Relaxed structures from a DFT study of these cases:
- an O vacancy with added N near the interface of amorphous Al2O3 on amorphous InGaZn4O7
- an O vacancy near the interface of amorphous Al2O3 on amorphous InGaZn4O7

They can include metastable forms and reference structures, such as a clean host or a free molecule. Learned potentials proposed many of the starting structures, and made any amorphous part.

A periodic cell (Al52Ga11In11NO154Zn44, charge +1), relaxed in r2SCAN:
273
Lattice="11 0 0 0 11 0 0 0 25.5228" pbc="T T T"
O 2.206 0.409 0.004
Al 3.649 1.439 0.076
Zn 0.538 1.337 0.219
O 8.55 7.709 0.193
Al 10.698 4.58 0.356
Zn 2.22 7.042 0.421
Zn 10.505 7.904 0.434
Zn 5.069 8.654 0.407
Ga 6.63 0.484 0.533
O 7.005 9.721 0.606
In 7.528 5.682 0.765
O 3.19 8.898 0.796
O 3.023 5.628 1.394
O 5.985 7.233 1.424
Zn 8.626 2.222 1.51
O 4.058 1.912 1.741
O 10.43 1.517 1.855
O 10.851 4.458 2.144
O 0.891 7.589 2.098
In 7.755 8.381 2.128
O 6.877 1.271 2.19
O 7.698 3.834 2.171
Zn 4.493 6.464 2.386
O 8.555 6.456 2.531
In 5.721 3.048 2.628
Zn 1.403 5.653 2.559
Zn 2.411 8.894 2.668
Zn 10.761 10.846 2.824
O 9.566 9.296 2.973
O 1.706 10.675 3.026
Ga 3.079 0.945 3.068
Zn 0.354 2.765 3.172
O 4.879 4.83 3.385
Zn 10.587 7.691 3.593
O 3.817 7.857 3.636
In 8.943 4.773 3.683
O 6.99 9.452 3.71
Zn 6.358 0.372 3.838
O 2.185 2.434 3.781
O 4.433 10.929 3.778
O 1.943 5.457 4.448
Zn 5.264 8.876 4.505
O 5.33 2.417 4.604
Ga 8.703 9.966 4.632
O 10.226 3.348 4.722
O 10.315 0.137 4.8
In 3.372 3.834 4.794
Zn 5.739 5.749 4.898
O 0.971 8.376 4.885
O 9.947 6.3 5.001
Zn 2.632 7.271 5.102
O 7.69 0.389 5.343
O 7.562 4.976 5.314
Zn 1.061 10.335 5.301
O 6.391 7.371 5.624
Zn 4.412 0.633 5.662
In 0.373 4.835 5.764
Zn 9.468 1.56 5.919
O 8.974 8.627 5.855
Ga 8.167 6.851 5.954
O 2.548 0.314 6.135
O 4.654 4.681 6.157
O 5.056 9.782 6.215
In 6.468 3.249 6.269
O 1.872 3.595 6.645
In 10.806 7.979 6.665
O 3.322 7.724 6.834
Zn 6.685 10.781 6.934
Zn 1.581 1.646 7.041
O 5.503 1.435 7.141
O 8.24 2.45 7.143
Zn 5.439 8.177 7.3
Zn 2.985 9.641 7.328
O 0.612 6.176 7.424
O 0.864 9.585 7.387
O 10.758 1.502 7.574
O 8.782 6.87 7.761
Zn 4.709 5.118 8.043
Zn 2.409 6.811 8.227
O 6.267 4.018 8.275
O 6.784 9.549 8.414
Zn 9.731 2.867 8.537
Ga 2.005 3.847 8.522
Zn 4.268 1.184 8.612
O 5.621 6.751 8.572
Zn 0.104 10.859 8.625
Zn 7.01 2.298 8.803
O 2.598 2.131 8.885
Zn 7.319 5.618 8.898
Zn 10.255 5.724 8.944
O 3.898 10.296 8.931
O 3.124 5.139 9.151
In 8.393 8.494 9.217
O 8.816 4.46 9.342
O 0.416 4.014 9.392
O 9.569 10.152 9.659
O 2.34 7.759 9.835
O 5.715 1.367 9.978
O 8.585 2.033 10.061
Zn 5.715 10.211 10.071
O 10.418 7.173 10.226
O 1.195 10.989 10.246
Zn 5.539 7.279 10.424
O 7.539 7.053 10.45
In 2.864 9.616 10.684
Ga 8.591 0.362 10.8
In 2.162 1.713 10.986
Ga 1.064 7.283 11.035
Ga 8.434 3.675 11.099
Zn 3.462 5.12 11.241
O 6.614 3.915 11.338
O 4.774 8.844 11.259
O 7.245 10.273 11.281
Ga 5.424 2.486 11.394
Zn 0.416 4.405 11.358
Zn 10.821 10.019 11.405
O 3.718 3.197 11.521
O 3.485 0.319 11.82
O 9.616 4.942 11.828
Zn 8.988 6.941 11.76
O 1.69 5.789 12.023
O 4.937 6.139 11.957
O 1.198 8.823 12.033
O 9.78 0.426 12.185
O 0.726 2.673 12.151
O 9.404 8.648 12.642
Zn 6.476 5.309 12.763
O 8.45 2.64 12.863
Zn 4.736 7.842 12.99
Zn 7.751 9.582 13.012
O 5.641 1.626 13.123
Ga 10.181 1.994 13.126
Al 4.124 0.542 13.418
O 8.004 6.229 13.605
Zn 0.014 8.593 13.675
Zn 9.664 5.27 13.78
O 2.996 7.542 13.853
Zn 4.303 3.283 14.03
Al 1.98 6.088 13.994
Ga 7.109 2.433 14.1
Zn 1.57 2.688 14.135
O 6.346 8.319 14.103
O 2.708 4.444 14.195
O 0.192 6.67 14.193
O 3.2 1.676 14.296
O 6.181 4.08 14.322
O 4.229 9.986 14.325
O 0.209 1.239 14.399
O 10.501 3.711 14.383
O 7.208 10.645 14.581
O 1.232 9.62 14.83
Al 2.856 8.924 14.92
Al 7.583 7.311 14.961
Al 5.793 9.761 15.234
Al 0.353 10.992 15.54
O 7.786 1.9 15.751
O 9.068 7.808 15.832
O 1.795 6.037 15.946
O 9.697 10.418 15.947
Al 8.12 0.193 15.958
Al 5.88 4.785 16.041
O 4.343 5.726 15.966
Al 0.141 6.728 16.023
O 4.572 3.274 16.138
Al 10.73 3.771 16.102
Al 2.942 4.47 16.095
O 1.474 3.268 16.232
O 6.845 6.373 16.238
O 5.318 0.171 16.535
O 10.083 5.414 16.58
O 3.186 8.423 16.573
O 6.39 8.917 16.687
O 7.366 4.151 16.992
Al 9.717 8.968 16.968
O 0.881 0.525 17.052
Al 4.811 1.798 17.068
O 0.318 8.2 17.06
O 9.829 2.854 17.241
Al 3.498 6.535 17.36
Al 1.591 1.998 17.488
Al 7.934 2.522 17.522
Al 8.512 5.384 17.521
O 7.726 0.05 17.715
Al 6.423 7.476 17.784
Al 1.906 8.669 17.798
O 3.258 1.535 17.902
O 3.037 4.776 17.87
Al 6.069 10.267 17.956
O 6.129 2.332 18.195
O 5.014 6.576 18.399
O 7.774 6.616 18.582
O 2.406 7.22 18.607
O 9.434 9.417 18.672
O 2.188 10.04 18.83
O 1.069 2.949 18.887
O 8.758 1.914 19.11
Al 10.171 3.072 19.095
O 9.153 4.579 19.091
O 5.967 8.842 19.059
Al 8.92 0.148 19.236
Al 3.291 0.356 19.223
O 5.046 0.121 19.321
Al 2.452 4.194 19.378
Al 5.689 3.135 19.684
O 3.88 3.156 20.004
O 6.423 4.725 20.07
O 1.136 5.278 20.075
Al 8.171 5.617 20.149
Al 5.171 5.988 20.052
O 0.688 8.407 20.148
Al 9.959 8.483 20.067
O 10.651 0.24 20.256
Al 2.005 6.981 20.31
Al 1.16 10.137 20.405
O 9.324 6.961 20.513
Al 4.988 8.723 20.532
O 3.545 5.668 20.606
O 7.726 10.836 20.558
Al 6.072 0.389 20.839
O 2.412 0.451 20.777
O 10.545 3.004 20.95
O 3.263 8.419 20.971
O 5.81 2.102 21.113
O 5.805 7.233 21.175
Al 0.616 4.31 21.418
Al 10.767 1.4 21.68
O 9.451 9.159 21.652
O 5.288 10.025 21.672
Al 4.092 2.675 21.753
O 2.256 3.717 22.043
O 8.324 5.527 22.083
O 1.805 6.692 22.123
Al 8.996 7.292 22.227
Al 8.374 10.484 22.22
Al 3.274 5.407 22.436
O 0.915 10.088 22.356
Al 2.337 0.338 22.576
O 9.285 1.065 22.564
O 4.73 4.157 22.582
Al 2.905 8.139 22.739
O 3.924 1.204 22.761
O 10.844 4.823 22.942
O 6.836 0.361 23.004
O 1.087 1.638 22.97
Al 5.86 7.373 23.033
O 7.583 7.857 23.082
O 7.711 3.32 23.239
O 4.154 6.9 23.152
Al 9.084 4.552 23.32
O 10.413 7.506 23.308
Al 10.591 9.328 23.396
Al 5.053 10.641 23.387
Al 6.222 4.234 23.457
O 3.227 9.901 23.497
Al 7.963 1.614 23.588
Al 0.831 6.388 23.661
Al 1.746 3.288 23.827
O 8.914 9.923 23.904
O 2.3 5.132 24.029
O 6.43 5.884 24.125
O 5.72 8.93 24.102
O 1.91 7.912 24.243
Al 7.682 8.858 24.6
O 3.201 2.891 24.8
Al 2.114 9.637 25.036
O 5.052 0.477 25.087
O 0.474 3.18 25.13
O 9.084 4.701 25.113
O 0.283 9.601 25.107
N 5.79 4.776 25.199
O 7.971 1.525 25.322
Zn 3.785 4.696 25.345
O 0.352 6.148 25.426

A periodic cell (Al52Ga11In11NO154Zn44, charge +2, net moment 1 μB), relaxed in r2SCAN:
273
Lattice="11 0 0 0 11 0 0 0 25.5228" pbc="T T T"
O 2.215 0.403 0.04
Al 3.655 1.437 0.086
Zn 0.541 1.333 0.199
O 8.554 7.712 0.195
Al 10.709 4.581 0.359
Zn 2.239 7.029 0.406
Zn 10.512 7.904 0.402
Zn 5.081 8.656 0.408
Ga 6.642 0.488 0.529
O 7.014 9.725 0.614
In 7.541 5.693 0.762
O 3.2 8.893 0.801
O 3.036 5.625 1.4
O 5.999 7.24 1.441
Zn 8.637 2.231 1.503
O 4.068 1.907 1.756
O 10.442 1.519 1.856
O 0.907 7.588 2.103
In 7.77 8.391 2.129
O 6.888 1.275 2.191
O 7.707 3.84 2.178
O 10.862 4.462 2.153
Zn 4.506 6.462 2.382
O 8.578 6.468 2.539
In 5.734 3.05 2.625
Zn 1.416 5.657 2.557
Zn 2.42 8.881 2.657
Zn 10.76 10.85 2.812
O 9.58 9.296 2.996
Ga 3.091 0.942 3.072
O 1.717 10.664 3.071
Zn 0.36 2.767 3.171
O 4.884 4.825 3.395
Zn 10.6 7.679 3.577
O 3.834 7.855 3.648
In 8.953 4.781 3.68
O 7.012 9.459 3.725
Zn 6.382 0.38 3.838
O 2.189 2.424 3.799
O 4.447 10.929 3.803
O 1.955 5.47 4.459
Zn 5.281 8.883 4.488
O 5.352 2.405 4.609
Ga 8.726 9.966 4.647
O 10.229 3.357 4.73
O 10.332 0.14 4.807
In 3.373 3.841 4.784
Zn 5.741 5.759 4.895
O 0.998 8.38 4.889
O 9.948 6.322 5.017
Zn 2.657 7.282 5.112
Zn 1.114 10.352 5.224
O 7.565 4.989 5.313
O 7.712 0.395 5.361
O 6.38 7.376 5.65
Zn 4.428 0.645 5.669
In 0.377 4.848 5.761
Zn 9.473 1.566 5.918
O 8.963 8.644 5.905
Ga 8.165 6.854 5.965
O 2.565 0.313 6.151
O 4.664 4.669 6.157
O 5.084 9.788 6.214
In 6.48 3.259 6.251
O 1.866 3.6 6.646
In 10.82 8.003 6.641
O 3.359 7.745 6.864
Zn 6.703 10.782 6.936
Zn 1.566 1.65 7.015
O 5.513 1.439 7.16
O 8.235 2.464 7.15
Zn 5.413 8.194 7.304
O 0.611 6.201 7.421
O 0.878 9.58 7.417
Zn 2.93 9.656 7.365
O 10.749 1.506 7.572
O 8.738 6.843 7.781
Zn 4.69 5.1 8.036
Zn 2.394 6.809 8.229
O 6.272 4.032 8.28
O 6.734 9.507 8.409
Zn 9.731 2.876 8.541
Ga 1.992 3.837 8.522
Zn 4.255 1.191 8.618
O 5.625 6.74 8.555
Zn 0.093 10.866 8.622
Zn 7.001 2.289 8.791
O 2.577 2.118 8.882
Zn 7.306 5.612 8.91
Zn 10.242 5.735 8.928
O 3.897 10.293 8.947
O 3.115 5.135 9.142
In 8.389 8.481 9.216
O 8.796 4.469 9.348
O 0.391 4.026 9.373
O 9.541 10.159 9.629
O 2.338 7.753 9.841
O 5.714 1.363 9.979
O 8.572 2.037 10.053
Zn 5.688 10.208 10.075
O 10.394 7.18 10.22
O 1.174 10.983 10.253
O 7.518 7.035 10.439
Zn 5.512 7.262 10.419
In 2.839 9.608 10.702
Ga 8.572 0.362 10.779
In 2.152 1.706 10.993
Ga 1.044 7.279 11.028
Ga 8.414 3.667 11.112
O 4.77 8.834 11.249
O 7.24 10.236 11.242
O 6.594 3.92 11.329
Zn 3.442 5.11 11.256
Ga 5.41 2.486 11.397
Zn 0.397 4.4 11.352
Zn 10.794 10.017 11.407
O 3.702 3.19 11.486
O 3.487 0.309 11.812
O 9.599 4.936 11.825
Zn 8.968 6.929 11.762
O 4.926 6.142 11.948
O 1.671 5.784 12.007
O 1.175 8.821 12.023
O 0.701 2.667 12.132
O 9.743 0.42 12.176
O 9.391 8.659 12.613
Zn 6.464 5.304 12.769
O 8.432 2.635 12.854
Zn 4.734 7.837 13.005
Zn 7.738 9.588 13.009
O 5.633 1.622 13.117
Ga 10.166 1.99 13.123
Al 4.117 0.535 13.416
O 8 6.237 13.591
Zn 10.994 8.591 13.674
Zn 9.652 5.258 13.784
O 2.983 7.538 13.837
Al 1.962 6.084 13.991
Ga 7.099 2.428 14.104
Zn 1.558 2.686 14.134
Zn 4.299 3.275 14.063
O 6.349 8.326 14.091
O 2.702 4.441 14.177
O 0.167 6.67 14.167
O 3.187 1.674 14.277
O 6.176 4.08 14.32
O 4.224 9.978 14.32
O 0.212 1.216 14.366
O 10.486 3.692 14.378
O 7.202 10.655 14.569
O 1.223 9.609 14.82
Al 2.847 8.914 14.919
Al 7.581 7.314 14.961
Al 5.789 9.768 15.237
Al 0.348 10.985 15.53
O 7.785 1.901 15.746
O 9.085 7.802 15.813
O 1.76 6.025 15.914
O 9.691 10.412 15.936
Al 8.116 0.193 15.955
Al 5.874 4.789 16.047
O 4.327 5.725 15.959
Al 0.111 6.734 16.006
O 4.57 3.272 16.138
Al 10.725 3.767 16.101
Al 2.919 4.483 16.089
O 1.469 3.263 16.219
O 6.825 6.379 16.223
O 5.32 0.169 16.531
O 10.072 5.408 16.564
O 3.182 8.411 16.568
O 6.416 8.921 16.678
O 0.877 0.528 17.036
O 7.364 4.153 16.992
Al 9.714 8.967 16.967
Al 4.813 1.797 17.075
O 0.315 8.197 17.055
O 9.825 2.854 17.241
Al 3.514 6.534 17.372
Al 1.591 1.995 17.483
Al 7.932 2.519 17.526
Al 8.525 5.365 17.535
O 7.728 0.061 17.712
Al 6.431 7.474 17.779
Al 1.903 8.662 17.8
O 3.258 1.533 17.898
O 3.023 4.782 17.86
Al 6.076 10.268 17.957
O 6.13 2.335 18.195
O 5.03 6.561 18.395
O 7.787 6.615 18.57
O 2.417 7.22 18.609
O 9.431 9.419 18.669
O 2.187 10.042 18.821
O 1.07 2.95 18.879
O 5.959 8.837 19.048
O 8.758 1.916 19.116
Al 10.175 3.068 19.101
O 9.163 4.578 19.099
Al 8.925 0.151 19.24
Al 3.294 0.353 19.22
O 5.051 0.122 19.317
Al 2.452 4.193 19.373
Al 5.695 3.139 19.687
O 3.884 3.165 20.001
O 6.434 4.729 20.074
O 1.143 5.276 20.079
Al 5.18 5.99 20.057
O 0.691 8.406 20.139
Al 9.961 8.487 20.066
Al 8.177 5.619 20.154
O 10.655 0.24 20.254
Al 2.011 6.98 20.312
Al 1.165 10.135 20.401
O 9.32 6.968 20.514
Al 4.99 8.728 20.532
O 3.552 5.675 20.609
O 7.728 10.833 20.558
Al 6.075 0.393 20.838
O 2.417 0.452 20.773
O 10.557 3 20.953
O 3.264 8.426 20.971
O 5.812 2.105 21.113
O 5.812 7.24 21.174
Al 0.625 4.308 21.423
Al 10.775 1.397 21.683
O 9.462 9.163 21.657
O 5.291 10.03 21.673
Al 4.096 2.68 21.754
O 2.265 3.715 22.05
O 8.332 5.529 22.089
O 1.81 6.695 22.126
Al 9.001 7.294 22.231
Al 8.376 10.485 22.221
Al 3.283 5.412 22.438
O 0.924 10.086 22.351
Al 2.345 0.338 22.571
O 9.291 1.065 22.564
O 4.738 4.161 22.586
Al 2.908 8.146 22.739
O 3.929 1.208 22.762
O 10.854 4.824 22.946
O 6.841 0.365 23.007
O 1.094 1.633 22.98
Al 5.865 7.38 23.032
O 7.588 7.86 23.084
O 7.719 3.324 23.245
O 4.159 6.908 23.153
Al 9.093 4.553 23.325
O 10.417 7.508 23.317
Al 10.596 9.334 23.388
Al 5.058 10.649 23.388
Al 6.231 4.241 23.459
O 3.232 9.907 23.504
Al 7.971 1.617 23.588
Al 0.836 6.388 23.66
Al 1.755 3.288 23.832
O 8.919 9.926 23.907
O 2.311 5.135 24.034
O 6.435 5.891 24.132
O 5.729 8.936 24.107
O 1.915 7.915 24.246
Al 7.686 8.863 24.599
O 3.206 2.89 24.813
Al 2.123 9.638 25.04
O 5.059 0.482 25.093
O 0.48 3.181 25.134
O 9.094 4.704 25.121
O 0.29 9.611 25.105
N 5.8 4.78 25.205
O 7.983 1.528 25.323
Zn 3.798 4.694 25.342
O 0.364 6.149 25.431

A periodic cell (Al52Ga11In11NO154Zn44, charge +1, net moment 2 μB), relaxed in r2SCAN:
273
Lattice="11 0 0 0 11 0 0 0 25.5228" pbc="T T T"
O 2.166 0.307 0.023
Zn 3.579 4.429 0.017
Al 3.606 1.335 0.073
Zn 0.55 1.329 0.202
N 5.462 3.885 0.176
O 8.571 7.767 0.191
Al 10.696 4.577 0.356
Zn 2.265 6.956 0.359
Zn 10.533 7.907 0.438
Zn 5.093 8.636 0.386
Ga 6.646 0.513 0.516
O 6.999 9.737 0.591
In 7.614 5.839 0.671
O 3.209 8.836 0.791
Zn 8.617 2.322 1.423
O 6.024 7.198 1.45
O 2.969 5.612 1.467
O 3.954 1.832 1.732
O 10.428 1.568 1.844
O 6.887 1.373 2.128
O 7.784 4.012 2.074
O 0.855 7.622 2.103
In 7.749 8.474 2.134
O 10.853 4.482 2.154
In 5.702 3.216 2.286
Zn 4.46 6.511 2.383
Zn 1.345 5.723 2.594
O 8.718 6.635 2.602
Zn 2.362 8.887 2.619
Zn 10.716 10.909 2.797
O 9.54 9.382 2.982
Ga 3.047 0.947 3.078
O 1.673 10.668 3.077
Zn 0.331 2.789 3.176
O 4.857 4.893 3.373
Zn 10.472 7.681 3.531
O 3.801 7.913 3.636
In 8.947 4.834 3.656
O 6.958 9.608 3.682
Zn 6.322 0.63 3.85
O 2.155 2.427 3.836
O 4.405 10.984 3.867
O 5.524 2.505 4.38
Zn 5.266 8.959 4.439
O 1.942 5.488 4.472
Ga 8.667 10.025 4.623
O 10.195 3.372 4.73
In 3.404 3.866 4.675
O 10.299 0.178 4.809
Zn 5.72 5.776 4.869
O 0.933 8.379 4.87
O 9.947 6.319 5.074
Zn 2.62 7.322 5.097
Zn 1.059 10.333 5.163
O 7.554 5.035 5.287
O 7.698 0.459 5.384
O 6.34 7.399 5.62
Zn 4.306 0.535 5.728
In 0.373 4.837 5.768
O 8.911 8.659 5.838
Zn 9.441 1.584 5.922
Ga 8.124 6.871 5.937
O 4.649 4.634 6.119
O 2.451 0.235 6.199
In 6.459 3.249 6.159
O 5.102 9.774 6.209
In 10.753 7.963 6.607
O 1.836 3.586 6.659
O 3.311 7.76 6.865
Zn 6.673 10.807 6.923
Zn 1.524 1.658 7.003
O 5.418 1.464 7.057
O 8.2 2.484 7.15
Zn 5.368 8.2 7.289
O 0.595 6.185 7.44
O 0.777 9.492 7.504
Zn 2.78 9.613 7.451
O 10.705 1.5 7.58
O 8.729 6.883 7.757
Zn 4.683 5.099 7.991
O 6.279 4.054 8.212
Zn 2.362 6.795 8.229
O 6.716 9.543 8.413
Ga 1.986 3.832 8.522
O 5.599 6.746 8.529
Zn 4.24 1.19 8.587
Zn 9.733 2.885 8.559
Zn 0.046 10.861 8.635
Zn 7.003 2.349 8.781
O 2.56 2.108 8.879
Zn 7.312 5.63 8.865
Zn 10.252 5.738 8.939
O 3.866 10.295 8.934
O 3.123 5.125 9.127
In 8.368 8.498 9.186
O 8.799 4.482 9.343
O 0.397 4.015 9.399
O 9.501 10.166 9.663
O 5.707 1.396 9.926
O 2.357 7.733 9.854
O 8.562 2.052 10.059
Zn 5.679 10.218 10.076
O 10.404 7.173 10.237
O 1.16 10.975 10.253
O 7.512 7.058 10.423
Zn 5.505 7.26 10.4
In 2.833 9.605 10.705
Ga 8.551 0.384 10.81
In 2.145 1.699 10.981
Ga 1.054 7.272 11.04
Ga 8.416 3.682 11.111
Zn 3.448 5.107 11.238
O 4.765 8.832 11.242
O 6.593 3.918 11.323
O 7.187 10.315 11.299
Ga 5.407 2.482 11.381
Zn 0.403 4.4 11.368
Zn 10.775 10.002 11.411
O 3.701 3.186 11.476
Zn 8.963 6.941 11.749
O 3.496 0.311 11.799
O 9.601 4.943 11.83
O 4.929 6.14 11.94
O 1.683 5.777 12.021
O 1.177 8.819 12.029
O 0.713 2.665 12.142
O 9.752 0.432 12.182
O 9.39 8.662 12.619
Zn 6.462 5.303 12.768
O 8.44 2.645 12.86
Zn 4.734 7.839 12.994
Zn 7.729 9.581 13.014
O 5.639 1.621 13.105
Ga 10.174 1.996 13.13
Al 4.126 0.528 13.406
O 7.998 6.237 13.592
Zn 10.995 8.588 13.682
Zn 9.657 5.271 13.79
O 2.994 7.53 13.852
Al 1.981 6.072 14.006
Ga 7.105 2.422 14.104
Zn 1.571 2.682 14.136
Zn 4.308 3.263 14.068
O 6.343 8.322 14.093
O 2.718 4.429 14.193
O 0.189 6.67 14.187
O 3.195 1.663 14.27
O 6.179 4.074 14.32
O 4.225 9.975 14.32
O 0.214 1.226 14.382
O 10.505 3.706 14.377
O 7.201 10.642 14.584
O 1.231 9.611 14.822
Al 2.852 8.909 14.931
Al 7.573 7.311 14.965
Al 5.784 9.762 15.25
Al 0.362 10.99 15.539
O 7.798 1.89 15.745
O 9.067 7.811 15.818
O 1.779 5.998 15.937
O 9.706 10.411 15.936
Al 8.125 0.181 15.96
O 4.333 5.701 15.989
Al 0.146 6.718 16.023
O 4.583 3.249 16.141
Al 10.746 3.764 16.099
Al 2.936 4.456 16.119
Al 5.885 4.777 16.05
O 1.484 3.25 16.232
O 6.814 6.372 16.22
O 5.323 0.155 16.54
O 10.085 5.406 16.561
O 3.185 8.402 16.576
O 6.386 8.9 16.689
O 0.896 0.528 17.044
O 7.384 4.148 16.974
Al 9.728 8.961 16.963
Al 4.829 1.782 17.09
O 0.328 8.184 17.058
O 9.841 2.853 17.235
Al 3.527 6.497 17.409
Al 1.61 1.991 17.509
Al 7.951 2.521 17.519
Al 8.541 5.358 17.534
O 7.735 0.027 17.711
Al 6.428 7.456 17.792
Al 1.919 8.644 17.819
O 3.277 1.527 17.92
O 3.047 4.74 17.902
Al 6.081 10.246 17.97
O 6.155 2.326 18.192
O 5.037 6.541 18.429
O 7.791 6.6 18.559
O 2.428 7.197 18.623
O 9.468 9.424 18.662
O 2.207 10.031 18.827
O 1.088 2.938 18.903
O 8.775 1.903 19.098
Al 10.193 3.066 19.097
O 9.175 4.572 19.086
O 5.98 8.815 19.07
Al 8.937 0.14 19.236
Al 3.319 0.338 19.236
O 5.079 0.123 19.314
Al 2.497 4.18 19.451
Al 5.735 3.097 19.705
O 3.93 3.111 20.069
O 6.459 4.687 20.051
O 1.141 5.284 20.07
Al 5.198 5.93 20.083
O 0.724 8.4 20.145
Al 9.995 8.495 20.059
Al 8.188 5.614 20.15
O 10.669 0.244 20.255
Al 2.029 6.955 20.333
Al 1.178 10.135 20.413
O 9.336 6.982 20.471
O 3.571 5.588 20.631
Al 5.043 8.645 20.571
O 7.747 10.805 20.551
Al 6.094 0.345 20.845
O 2.441 0.421 20.781
O 10.54 3.019 20.939
O 3.311 8.341 20.981
O 5.883 2.064 21.131
O 5.859 7.159 21.197
Al 0.585 4.344 21.422
O 9.506 9.176 21.645
Al 10.748 1.417 21.666
O 5.302 9.987 21.665
Al 4.222 2.632 21.817
O 8.372 5.537 22.034
O 2.206 3.741 22.051
O 1.838 6.635 22.144
Al 9.027 7.287 22.195
Al 8.399 10.483 22.222
O 0.947 10.063 22.355
O 9.242 1.114 22.523
Al 3.291 5.335 22.499
Al 2.349 0.313 22.575
O 3.955 1.151 22.764
O 4.725 4.087 22.761
Al 2.975 8.071 22.752
O 1.067 1.607 22.943
O 6.84 0.324 23.008
O 10.807 4.801 22.964
O 7.635 7.904 23.04
Al 5.968 7.219 23.097
O 4.211 6.826 23.169
Al 8.985 4.565 23.334
O 10.437 7.486 23.281
O 7.585 3.366 23.367
Al 10.612 9.306 23.371
Al 5.07 10.582 23.388
O 3.255 9.851 23.498
Al 7.917 1.649 23.558
Al 0.822 6.353 23.66
Al 1.653 3.251 23.782
Al 6.062 4.201 23.92
O 8.959 9.942 23.894
O 2.288 5.083 24.093
O 5.756 8.87 24.103
O 6.527 5.859 24.245
O 1.942 7.863 24.232
Al 7.699 8.892 24.564
O 3.02 2.723 24.782
Al 2.119 9.567 25.017
O 5.048 0.426 25.092
O 0.399 3.156 25.115
O 9.09 4.731 25.122
O 0.295 9.539 25.085
O 8.031 1.477 25.286
O 0.352 6.145 25.436
